Relaxed structures from a DFT study of atomic H adsorbed on bare IrO2(110)

They can include metastable forms and reference structures, such as a clean host or a free molecule. Learned potentials proposed many of the starting structures, and made any amorphous part.

A slab (HIr36O72), relaxed in rev-vdW-DF2 with the first 36 atoms held:
109
Lattice="11.4679 0 0 -4.4021 10.5894 0 0 0 26.1664" pbc="T T F"
O 0 0 5.032
O 8.823 1.765 5.032
O 6.178 3.529 5.032
O 3.533 5.295 5.032
O 0.888 7.06 5.032
O -1.757 8.824 5.032
O 2.413 0.752 6.25
Ir 4.411 0.883 6.25
Ir 10.146 0.883 6.25
O 6.41 1.012 6.25
O -0.232 2.517 6.25
Ir 1.766 2.648 6.25
Ir 7.501 2.648 6.25
O 3.765 2.778 6.25
O 8.592 4.282 6.25
Ir -0.879 4.412 6.25
Ir 4.855 4.412 6.25
O 1.12 4.542 6.25
O 5.946 6.046 6.25
Ir 2.21 6.177 6.25
Ir 7.944 6.177 6.25
O -1.526 6.307 6.25
O 3.301 7.812 6.25
Ir -0.435 7.941 6.25
Ir 5.3 7.941 6.25
O 7.297 8.072 6.25
O 0.656 9.577 6.25
Ir -3.08 9.707 6.25
Ir 2.655 9.707 6.25
O 4.653 9.837 6.25
O 0 0 7.467
O 8.823 1.765 7.467
O 6.178 3.529 7.467
O 3.533 5.295 7.467
O 0.888 7.06 7.467
O -1.757 8.824 7.467
O 4.251 0.644 8.19
O 1.603 2.403 8.19
O -1.037 4.173 8.19
O 7.78 5.932 8.19
O 5.135 7.696 8.19
O 2.491 9.461 8.19
O 6.768 1.551 9.319
O 4.122 3.317 9.324
O 1.481 5.079 9.324
O -1.166 6.845 9.32
O 7.657 8.61 9.317
O 5.012 10.375 9.317
Ir 3.031 1.681 9.408
Ir 8.764 1.678 9.429
Ir 0.389 3.444 9.408
Ir 6.117 3.445 9.428
Ir 3.475 5.208 9.442
Ir 9.21 5.209 9.407
Ir 0.833 6.971 9.428
Ir 6.565 6.975 9.407
Ir -1.815 8.737 9.429
Ir 3.92 8.739 9.407
Ir 1.274 10.504 9.407
Ir 7.008 10.502 9.43
O 1.94 0.043 9.529
O -0.705 1.808 9.53
O 8.117 3.573 9.53
O 5.472 5.34 9.537
O 2.83 7.102 9.537
O 0.183 8.867 9.53
O 4.456 0.952 10.63
O 1.812 2.716 10.632
O -0.831 4.48 10.63
O 7.992 6.246 10.629
O 5.343 8.008 10.631
O 2.7 9.777 10.629
O 8.701 1.571 11.394
O 6.054 3.33 11.395
O 3.406 5.104 11.425
O 0.751 6.869 11.395
O -1.889 8.637 11.394
O 6.939 10.399 11.395
O 2.277 0.55 12.634
Ir 4.268 0.666 12.554
Ir 10.006 0.668 12.635
O -0.366 2.314 12.634
Ir 1.623 2.433 12.56
Ir 7.368 2.424 12.635
O 8.456 4.078 12.629
Ir -1.023 4.197 12.554
Ir 4.754 4.176 12.631
O 5.817 5.84 12.647
Ir 2.031 5.993 12.631
Ir 7.799 5.964 12.553
O 3.16 7.613 12.647
Ir -0.59 7.733 12.635
Ir 5.155 7.725 12.557
O 0.519 9.373 12.629
Ir -3.224 9.496 12.635
Ir 2.513 9.491 12.553
O 6.266 0.792 12.704
O 3.627 2.559 12.731
O 0.971 4.331 12.731
O -1.674 6.09 12.704
O 7.152 7.857 12.7
O 4.51 9.62 12.7
O 8.697 1.571 13.805
O 6.068 3.321 13.809
O 0.738 6.878 13.81
O -1.887 8.633 13.805
O 6.938 10.398 13.808
O 3.443 5.16 13.914
H 3.08 4.616 14.637

A slab (HIr36O72), relaxed in vdW-DF2 with the first 36 atoms held:
109
Lattice="11.7722 0 0 -4.5189 10.8703 0 0 0 26.8606" pbc="T T F"
O 0 0 5.165
O 9.057 1.812 5.165
O 6.342 3.623 5.165
O 3.626 5.435 5.165
O 0.911 7.247 5.165
O -1.804 9.058 5.165
O 2.477 0.772 6.416
Ir 4.528 0.906 6.416
Ir 10.415 0.906 6.416
O 6.58 1.039 6.416
O -0.238 2.584 6.416
Ir 1.813 2.718 6.416
Ir 7.7 2.718 6.416
O 3.865 2.851 6.416
O 8.82 4.396 6.416
Ir -0.902 4.529 6.416
Ir 4.984 4.529 6.416
O 1.15 4.662 6.416
O 6.104 6.207 6.416
Ir 2.269 6.341 6.416
Ir 8.155 6.341 6.416
O -1.566 6.474 6.416
O 3.389 8.019 6.416
Ir -0.446 8.152 6.416
Ir 5.44 8.152 6.416
O 7.491 8.287 6.416
O 0.674 9.831 6.416
Ir -3.161 9.964 6.416
Ir 2.725 9.964 6.416
O 4.776 10.098 6.416
O 0 0 7.665
O 9.057 1.812 7.665
O 6.342 3.623 7.665
O 3.626 5.435 7.665
O 0.911 7.247 7.665
O -1.804 9.058 7.665
O 4.39 0.7 8.414
O 1.672 2.506 8.414
O -1.039 4.322 8.414
O 8.012 6.128 8.414
O 5.297 7.939 8.414
O 2.583 9.751 8.414
O 6.958 1.607 9.593
O 4.241 3.421 9.599
O 1.531 5.229 9.599
O -1.187 7.042 9.593
O 7.87 8.854 9.591
O 5.155 10.665 9.591
Ir 3.123 1.743 9.667
Ir 9.009 1.74 9.685
Ir 0.411 3.553 9.667
Ir 6.291 3.554 9.682
Ir 3.579 5.364 9.701
Ir 9.466 5.364 9.666
Ir 0.867 7.173 9.682
Ir 6.751 7.177 9.667
Ir -1.852 8.986 9.685
Ir 4.036 8.988 9.666
Ir 1.32 10.8 9.666
Ir 7.205 10.799 9.685
O 2.005 0.063 9.769
O -0.711 1.875 9.769
O 8.346 3.687 9.77
O 5.63 5.5 9.777
O 2.918 7.31 9.777
O 0.201 9.121 9.77
O 4.57 0.971 10.927
O 1.857 2.782 10.928
O -0.857 4.593 10.927
O 8.2 6.406 10.925
O 5.481 8.214 10.928
O 2.768 10.031 10.925
O 8.958 1.651 11.705
O 6.242 3.458 11.707
O 3.524 5.281 11.742
O 0.797 7.091 11.707
O -1.914 8.905 11.705
O 7.149 10.715 11.706
Ir 4.411 0.729 12.908
Ir 1.696 2.542 12.914
Ir -1.02 4.353 12.908
Ir 8.037 6.167 12.906
Ir 5.321 7.974 12.911
Ir 2.609 9.788 12.906
O 2.367 0.609 12.999
Ir 10.302 0.73 12.989
O -0.346 2.42 12.999
Ir 7.595 2.532 12.989
O 8.71 4.229 12.993
Ir 4.915 4.33 12.985
O 6.003 6.037 13.01
Ir 2.111 6.2 12.985
O 3.271 7.861 13.01
Ir -0.577 7.985 12.989
O 0.562 9.667 12.993
Ir -3.281 9.793 12.989
O 6.463 0.858 13.061
O 3.753 2.672 13.089
O 1.026 4.491 13.089
O -1.688 6.297 13.061
O 7.371 8.109 13.058
O 4.659 9.919 13.058
O 8.956 1.655 14.181
O 6.26 3.452 14.186
O 0.784 7.105 14.186
O -1.91 8.905 14.181
O 7.15 10.715 14.184
O 3.572 5.353 14.305
H 3.214 4.816 15.033

A slab (HIr36O72), relaxed in RPBE with the first 36 atoms held:
109
Lattice="11.5876 0 0 -4.448 10.6999 0 0 0 26.4394" pbc="T T F"
O 0 0 5.085
O 8.915 1.784 5.085
O 6.243 3.566 5.085
O 3.569 5.35 5.085
O 0.897 7.134 5.085
O -1.776 8.916 5.085
O 2.438 0.76 6.315
Ir 4.457 0.892 6.315
Ir 10.251 0.892 6.315
O 6.477 1.023 6.315
O -0.234 2.543 6.315
Ir 1.785 2.675 6.315
Ir 7.579 2.675 6.315
O 3.804 2.807 6.315
O 8.681 4.327 6.315
Ir -0.888 4.458 6.315
Ir 4.905 4.458 6.315
O 1.132 4.589 6.315
O 6.008 6.109 6.315
Ir 2.233 6.242 6.315
Ir 8.027 6.242 6.315
O -1.542 6.373 6.315
O 3.335 7.893 6.315
Ir -0.439 8.024 6.315
Ir 5.355 8.024 6.315
O 7.373 8.157 6.315
O 0.663 9.677 6.315
Ir -3.112 9.808 6.315
Ir 2.683 9.808 6.315
O 4.701 9.939 6.315
O 0 0 7.544
O 8.915 1.784 7.544
O 6.243 3.566 7.544
O 3.569 5.35 7.544
O 0.897 7.134 7.544
O -1.776 8.916 7.544
O 4.343 0.721 8.278
O 1.668 2.499 8.278
O -1.001 4.287 8.278
O 7.908 6.063 8.278
O 5.235 7.845 8.278
O 2.564 9.63 8.278
O 6.869 1.612 9.466
Ir 3.093 1.744 9.513
Ir 8.886 1.741 9.537
O 4.194 3.397 9.472
Ir 0.423 3.526 9.513
Ir 6.211 3.527 9.536
O 1.527 5.177 9.472
Ir 9.336 5.309 9.512
O -1.148 6.961 9.466
Ir 0.872 7.089 9.536
Ir 6.664 7.093 9.513
O 7.766 8.745 9.463
Ir -1.803 8.874 9.537
Ir 3.992 8.876 9.513
O 5.094 10.528 9.463
Ir 1.318 10.659 9.512
Ir 7.111 10.658 9.538
O 1.991 0.089 9.598
O -0.682 1.873 9.598
O 8.232 3.656 9.599
Ir 3.542 5.308 9.553
O 5.559 5.441 9.606
O 2.89 7.222 9.606
O 0.216 9.005 9.599
O 4.515 0.981 10.754
O 1.845 2.764 10.754
O -0.827 4.546 10.754
O 8.088 6.331 10.752
O 5.411 8.109 10.755
O 2.741 9.899 10.752
O 8.855 1.683 11.533
O 6.182 3.461 11.535
O 0.823 7.037 11.535
O -1.845 8.823 11.533
O 7.076 10.604 11.534
O 3.506 5.255 11.57
Ir 4.383 0.779 12.702
Ir 1.711 2.564 12.707
Ir -0.963 4.346 12.702
Ir 7.952 6.132 12.7
Ir 5.279 7.911 12.704
Ir 2.609 9.696 12.7
O 2.373 0.663 12.809
Ir 10.182 0.78 12.793
O -0.298 2.445 12.809
Ir 7.516 2.555 12.794
O 8.616 4.227 12.804
Ir 4.878 4.323 12.792
O 5.95 6.007 12.822
Ir 2.119 6.164 12.792
O 3.263 7.8 12.822
Ir -0.526 7.921 12.794
O 0.596 9.578 12.804
Ir -3.188 9.701 12.793
O 6.4 0.903 12.866
O 3.733 2.688 12.895
O 1.049 4.479 12.895
O -1.623 6.257 12.866
O 7.294 8.041 12.862
O 4.625 9.822 12.862
O 8.856 1.69 13.969
O 6.202 3.457 13.975
O 0.812 7.054 13.975
O -1.839 8.826 13.969
O 7.078 10.608 13.972
O 3.554 5.326 14.096
H 3.176 4.76 14.791
